Relaxed structures: F-43m CdTe(110) on R-3c AlF3(01-12)

3 cells of CdTe(110) on 4 of AlF3(01-12), with [1-10] along [2-1-10]; the film is strained by +3.9% and +2.1% in the plane and −2.3% along its normal. The learned potential PET-MAD placed the film on the substrate, for up to three pairs of terminations. DFT then relaxed up to 6 Å on each side of the interface, with the rest of the substrate held and the rest of the film rigid, and the same atoms of each slab alone.

The interface (48 Al, 30 Cd, 144 F and 30 Te atoms), relaxed in r2SCAN+rVV10:
252
Lattice="4.7951 0 0 0 19.9877 0 0 0 56" pbc="T T F"
F 4.311 1.122 6.613
F 4.311 6.119 6.613
F 4.311 11.115 6.613
F 4.311 16.112 6.613
F 1.106 4.502 7.939
F 1.106 9.499 7.939
F 1.106 14.496 7.939
F 1.106 19.493 7.939
F 1.519 2.048 7.994
F 1.519 7.045 7.994
F 1.519 12.042 7.994
F 1.519 17.038 7.994
Al 0.034 0.986 8.195
Al 0.034 5.983 8.195
Al 0.034 10.98 8.195
Al 0.034 15.977 8.195
Al 2.393 3.463 8.544
Al 2.393 8.46 8.544
Al 2.393 13.457 8.544
Al 2.393 18.454 8.544
F 3.85 2.482 8.706
F 3.426 4.879 8.657
F 3.85 7.479 8.706
F 3.426 9.876 8.657
F 3.85 12.476 8.706
F 3.426 14.873 8.657
F 3.85 17.473 8.706
F 3.426 19.87 8.657
F 0.468 0.884 10.049
F 0.468 5.881 10.049
F 0.468 10.877 10.049
F 0.468 15.874 10.049
F 1.852 3.39 10.188
F 1.852 8.387 10.188
F 1.852 13.384 10.188
F 1.852 18.381 10.188
F 3.352 1.811 11.489
F 3.835 4.304 11.486
F 3.352 6.808 11.489
F 3.835 9.301 11.486
F 3.352 11.805 11.489
F 3.835 14.298 11.486
F 3.352 16.802 11.489
F 3.835 19.295 11.486
Al 0.007 0.793 11.809
Al 0.007 5.79 11.809
Al 0.007 10.787 11.809
Al 0.007 15.784 11.809
Al 2.402 3.288 11.888
Al 2.402 8.285 11.888
Al 2.402 13.282 11.888
Al 2.402 18.279 11.888
F 0.957 2.273 12.205
F 1.441 4.771 12.205
F 0.957 7.27 12.205
F 1.441 9.768 12.205
F 0.957 12.266 12.205
F 1.441 14.765 12.205
F 0.957 17.263 12.205
F 1.441 19.762 12.205
F 4.311 0.692 13.585
F 2.882 3.191 13.585
F 4.311 5.689 13.585
F 2.882 8.187 13.585
F 4.311 10.686 13.585
F 2.882 13.184 13.585
F 4.311 15.683 13.585
F 2.882 18.181 13.585
F 1.441 1.61 14.964
F 0.957 4.108 14.964
F 1.441 6.607 14.964
F 0.957 9.105 14.964
F 1.441 11.604 14.964
F 0.957 14.102 14.964
F 1.441 16.601 14.964
F 0.957 19.099 14.964
Al 0 0.593 15.313
Al 2.398 3.092 15.313
Al 0 5.59 15.313
Al 2.398 8.088 15.313
Al 0 10.587 15.313
Al 2.398 13.086 15.313
Al 0 15.584 15.313
Al 2.398 18.082 15.313
F 3.839 2.075 15.663
F 3.354 4.573 15.663
F 3.839 7.072 15.663
F 3.354 9.57 15.663
F 3.839 12.069 15.663
F 3.354 14.567 15.663
F 3.839 17.066 15.663
F 3.354 19.564 15.663
F 0.484 0.494 17.042
F 1.913 2.993 17.042
F 0.484 5.491 17.042
F 1.913 7.99 17.042
F 0.484 10.488 17.042
F 1.913 12.987 17.042
F 0.484 15.485 17.042
F 1.913 17.983 17.042
F 3.354 1.412 18.421
F 3.839 3.911 18.421
F 3.354 6.409 18.421
F 3.839 8.908 18.421
F 3.354 11.406 18.421
F 3.839 13.905 18.421
F 3.354 16.403 18.421
F 3.839 18.901 18.421
Al 0 0.395 18.77
Al 2.398 2.894 18.77
Al 0 5.392 18.77
Al 2.398 7.891 18.77
Al 0 10.389 18.77
Al 2.398 12.888 18.77
Al 0 15.386 18.77
Al 2.398 17.885 18.77
F 0.957 1.877 19.12
F 1.441 4.376 19.12
F 0.957 6.874 19.12
F 1.441 9.373 19.12
F 0.957 11.871 19.12
F 1.441 14.369 19.12
F 0.957 16.868 19.12
F 1.441 19.366 19.12
F 4.311 0.297 20.499
F 2.882 2.795 20.499
F 4.311 5.294 20.499
F 2.882 7.792 20.499
F 4.311 10.29 20.499
F 2.882 12.789 20.499
F 4.311 15.287 20.499
F 2.882 17.786 20.499
F 1.471 1.213 21.841
F 0.967 3.701 21.841
F 0.969 18.69 21.835
F 1.463 6.203 21.872
F 0.957 8.7 21.926
F 1.45 11.198 21.936
F 0.952 13.696 21.926
F 1.447 16.207 21.934
Al 0.023 0.192 22.162
Al 2.412 2.691 22.224
Al 0.017 5.186 22.186
Al 4.791 15.188 22.245
Al 2.409 7.687 22.25
Al 4.792 10.193 22.252
Al 2.4 12.692 22.279
Al 2.408 17.693 22.262
F 3.87 1.686 22.565
F 3.37 4.175 22.58
F 3.864 6.663 22.575
F 3.349 9.166 22.587
F 3.847 11.676 22.586
F 3.34 14.185 22.571
F 3.85 16.684 22.578
F 3.378 19.192 22.57
F 0.592 0.08 23.834
F 0.532 5.039 23.897
F 1.914 2.633 23.956
F 1.976 7.527 24.006
F 0.42 10.091 24.004
F 0.395 15.078 23.987
F 1.987 17.695 24.009
F 2.016 12.596 24.055
F 3.299 0.963 25.097
Al 4.773 0.04 25.441
F 3.366 5.913 25.375
F 3.814 3.499 25.481
F 3.828 8.517 25.48
F 3.292 16.061 25.468
F 3.806 18.594 25.461
Al 0.038 4.938 25.561
F 3.358 11.019 25.58
F 3.815 13.604 25.574
Al 2.347 2.412 25.713
Al 4.769 15.102 25.749
Al 2.4 7.432 25.781
Al 0.015 10.002 25.765
F 0.761 1.517 25.92
Al 2.381 12.547 25.877
F 0.87 16.609 25.901
Al 2.35 17.576 25.856
F 1.43 8.931 26.035
F 1.408 3.939 26.067
F 0.893 6.384 26.052
F 0.939 11.486 26.056
F 1.386 14.068 26.076
F 1.323 19.113 26.073
F 2.786 1.909 27.27
F 2.787 7.18 27.431
F 2.68 17.579 27.502
F 2.675 12.532 27.578
Te 4.645 9.714 28.713
Te 4.697 15.569 28.732
Te 0.122 3.152 29.084
Cd 2.3 14.225 29.17
Cd 2.236 8.354 29.322
Cd 2.521 1.798 29.644
Cd 4.737 17.655 30.889
Te 2.361 19.342 31.071
Te 2.401 6.262 31.162
Cd 4.717 11.147 31.163
Cd 0.015 4.726 31.328
Te 2.321 12.585 31.387
Cd 2.362 1.193 33.422
Te 4.76 2.786 33.421
Cd 2.362 7.856 33.422
Te 4.76 9.449 33.421
Cd 2.362 14.518 33.422
Te 4.76 16.111 33.421
Cd 4.76 4.525 35.676
Te 2.362 6.117 35.675
Cd 4.76 11.187 35.676
Te 2.362 12.78 35.675
Cd 4.76 17.85 35.676
Te 2.362 19.443 35.675
Cd 2.362 1.193 37.929
Te 4.76 2.786 37.929
Cd 2.362 7.856 37.929
Te 4.76 9.449 37.929
Cd 2.362 14.518 37.929
Te 4.76 16.111 37.929
Cd 4.76 4.525 40.183
Te 2.362 6.117 40.183
Cd 4.76 11.187 40.183
Te 2.362 12.78 40.183
Cd 4.76 17.85 40.183
Te 2.362 19.443 40.183
Cd 2.362 1.193 42.437
Te 4.76 2.786 42.436
Cd 2.362 7.856 42.437
Te 4.76 9.449 42.436
Cd 2.362 14.518 42.437
Te 4.76 16.111 42.436
Cd 4.76 4.525 44.691
Te 2.362 6.117 44.69
Cd 4.76 11.187 44.691
Te 2.362 12.78 44.69
Cd 4.76 17.85 44.691
Te 2.362 19.443 44.69
Te 4.76 2.752 46.913
Te 4.76 9.415 46.913
Te 4.76 16.077 46.913
Cd 2.365 1.165 46.999
Cd 2.365 7.828 46.999
Cd 2.365 14.491 46.999
Cd 4.764 5.001 48.571
Cd 4.764 11.663 48.571
Cd 4.764 18.326 48.571
Te 2.368 6.246 49.325
Te 2.368 12.909 49.325
Te 2.368 19.571 49.325

The strained slab of F-43m CdTe(110) alone (30 Cd and 30 Te atoms), relaxed in r2SCAN+rVV10:
60
Lattice="4.7951 0 0 0 19.9877 0 0 0 33.6" pbc="T T F"
Te 4.779 2.902 6.525
Te 4.766 9.54 6.528
Te 4.775 16.207 6.534
Cd 2.38 1.665 7.288
Cd 2.365 8.303 7.283
Cd 2.376 14.973 7.294
Cd 4.778 4.47 8.861
Te 2.377 6.055 8.944
Cd 4.772 11.126 8.854
Te 2.373 12.714 8.942
Cd 4.776 17.796 8.858
Te 2.377 19.388 8.935
Cd 2.374 1.166 11.172
Te 4.772 2.759 11.171
Cd 2.374 7.829 11.172
Te 4.772 9.422 11.171
Cd 2.374 14.491 11.172
Te 4.772 16.084 11.171
Cd 4.772 4.498 13.425
Te 2.374 6.09 13.425
Cd 4.772 11.16 13.425
Te 2.374 12.753 13.425
Cd 4.772 17.823 13.425
Te 2.374 19.416 13.425
Cd 2.374 1.166 15.679
Te 4.772 2.759 15.679
Cd 2.374 7.829 15.679
Te 4.772 9.422 15.679
Cd 2.374 14.491 15.679
Te 4.772 16.084 15.679
Cd 4.772 4.498 17.933
Te 2.374 6.09 17.932
Cd 4.772 11.16 17.933
Te 2.374 12.753 17.932
Cd 4.772 17.823 17.933
Te 2.374 19.416 17.932
Cd 2.374 1.166 20.187
Te 4.772 2.759 20.186
Cd 2.374 7.829 20.187
Te 4.772 9.422 20.186
Cd 2.374 14.491 20.187
Te 4.772 16.084 20.186
Cd 4.772 4.498 22.441
Te 2.374 6.09 22.44
Cd 4.772 11.16 22.441
Te 2.374 12.753 22.44
Cd 4.772 17.823 22.441
Te 2.374 19.416 22.44
Cd 2.377 1.138 24.749
Te 4.772 2.725 24.662
Cd 2.377 7.801 24.749
Te 4.772 9.388 24.662
Cd 2.377 14.464 24.749
Te 4.772 16.05 24.662
Cd 4.776 4.974 26.321
Cd 4.776 11.636 26.321
Cd 4.776 18.299 26.321
Te 2.38 6.219 27.075
Te 2.38 12.882 27.075
Te 2.38 19.544 27.075
